Relaxed crystal structures

Sc2HfO5 (Cmc21), relaxed in r2SCAN:
{"group": "Cmc2_1", "cell": {"a": 3.947, "b": 10.377, "c": 10.446}, "sites": [["Sc", "4a", 0, 0.1388, 0], ["Sc", "4a", 0, 0.188, 0.3167], ["Hf", "4a", 0, 0.1363, 0.6278], ["O", "4a", 0, 0.0484, 0.1799], ["O", "4a", 0, 0.0473, 0.4509], ["O", "4a", 0, 0.235, 0.8114], ["O", "4a", 0, 0.2987, 0.4949], ["O", "4a", 0, 0.309, 0.1389]]}

Sc2ZrO5 (C2/c), relaxed in r2SCAN:
{"group": "C2/c", "cell": {"a": 10.743, "b": 5.382, "c": 7.402, "beta": 111.45}, "sites": [["Zr", "4a", 0, 0, 0], ["Sc", "8f", 0.1345, 0.4961, 0.2279], ["O", "8f", 0.078, 0.6614, 0.9475], ["O", "8f", 0.1855, 0.1562, 0.156], ["O", "4e", 0, 0.8013, 0.25]]}

Sc2HfO5 (P-1), relaxed in r2SCAN:
{"group": "P-1", "cell": {"a": 6.01, "b": 5.344, "c": 7.353, "alpha": 89.83, "beta": 109.05, "gamma": 63.59}, "sites": [["Sc", "1a", 0, 0, 0], ["Sc", "1b", 0, 0, 0.5], ["Hf", "2i", 0.2683, 0.3678, 0.2292], ["Sc", "2i", 0.2699, 0.3609, 0.7268], ["O", "2i", 0.1561, 0.5778, -0.0517], ["O", "2i", 0.1603, 0.261, 0.4459], ["O", "2i", 0.3701, -0.0216, 0.1556], ["O", "2i", 0.3749, 0.6547, 0.6571], ["O", "2i", 0.0061, 0.7905, 0.2517]]}

Sc2HfO5 (P-1), relaxed in r2SCAN:
{"group": "P-1", "cell": {"a": 6.195, "b": 8.542, "c": 7.847, "alpha": 68.31, "beta": 74.85, "gamma": 89.06}, "sites": [["Sc", "2i", 0.0339, 0.7967, 0.1216], ["Sc", "2i", 0.7793, 0.0515, 0.3993], ["Hf", "2i", 0.8777, 0.6051, 0.6625], ["Sc", "2i", 0.4168, 0.697, 0.382], ["Sc", "2i", 0.3205, 0.5159, 0.8683], ["Hf", "2i", 0.6605, 0.8923, 0.875], ["O", "2i", 0.8677, 0.8632, 0.6046], ["O", "2i", 0.7053, 0.7229, 0.1538], ["O", "2i", 0.4868, 0.9599, 0.346], ["O", "2i", 0.0732, 0.6523, 0.3854], ["O", "2i", 0.5927, 0.555, 0.601], ["O", "2i", 0.9981, 0.0401, 0.1549], ["O", "2i", 0.357, 0.8742, 0.0784], ["O", "2i", 0.2131, 0.6949, 0.6548], ["O", "2i", 0.5913, 0.6517, 0.8852], ["O", "2i", 0.1005, 0.5726, 0.0852]]}

Sc2HfO5 (P-1), relaxed in r2SCAN:
{"group": "P-1", "cell": {"a": 6.115, "b": 8.644, "c": 7.869, "alpha": 67.74, "beta": 75.53, "gamma": 89.2}, "sites": [["Sc", "2i", 0.0402, 0.8028, 0.1204], ["Sc", "2i", 0.7878, 0.0472, 0.3984], ["Sc", "2i", 0.8769, 0.6159, 0.657], ["Hf", "2i", 0.4102, 0.7036, 0.3769], ["Hf", "2i", 0.3065, 0.5115, 0.8752], ["Sc", "2i", 0.6565, 0.8968, 0.8705], ["O", "2i", 0.8645, 0.8642, 0.6095], ["O", "2i", 0.7094, 0.7109, 0.1678], ["O", "2i", 0.4928, 0.9475, 0.3546], ["O", "2i", 0.0771, 0.6592, 0.389], ["O", "2i", 0.5824, 0.5503, 0.6082], ["O", "2i", 0.9928, 0.0384, 0.1519], ["O", "2i", 0.365, 0.8648, 0.0974], ["O", "2i", 0.221, 0.6987, 0.6548], ["O", "2i", 0.5732, 0.6511, 0.8951], ["O", "2i", 0.0861, 0.5696, 0.0868]]}

Y2HfO5 (P-1), relaxed in r2SCAN:
{"group": "P-1", "cell": {"a": 6.44, "b": 9.101, "c": 8.287, "alpha": 67.74, "beta": 74.66, "gamma": 89.16}, "sites": [["Y", "2i", 0.0319, 0.794, 0.1271], ["Y", "2i", 0.7814, 0.048, 0.3955], ["Hf", "2i", 0.8709, 0.6311, 0.661], ["Y", "2i", 0.4086, 0.7003, 0.3795], ["Y", "2i", 0.3116, 0.5157, 0.8719], ["Hf", "2i", 0.6532, 0.8902, 0.8833], ["O", "2i", 0.8646, 0.8652, 0.6204], ["O", "2i", 0.6998, 0.726, 0.1423], ["O", "2i", 0.4834, 0.9689, 0.3342], ["O", "2i", 0.0508, 0.6719, 0.4046], ["O", "2i", 0.6046, 0.5569, 0.6066], ["O", "2i", 0.02, 0.0416, 0.1478], ["O", "2i", 0.366, 0.8776, 0.0802], ["O", "2i", 0.2077, 0.701, 0.6553], ["O", "2i", 0.5869, 0.6636, 0.8834], ["O", "2i", 0.0894, 0.5523, 0.1148]]}
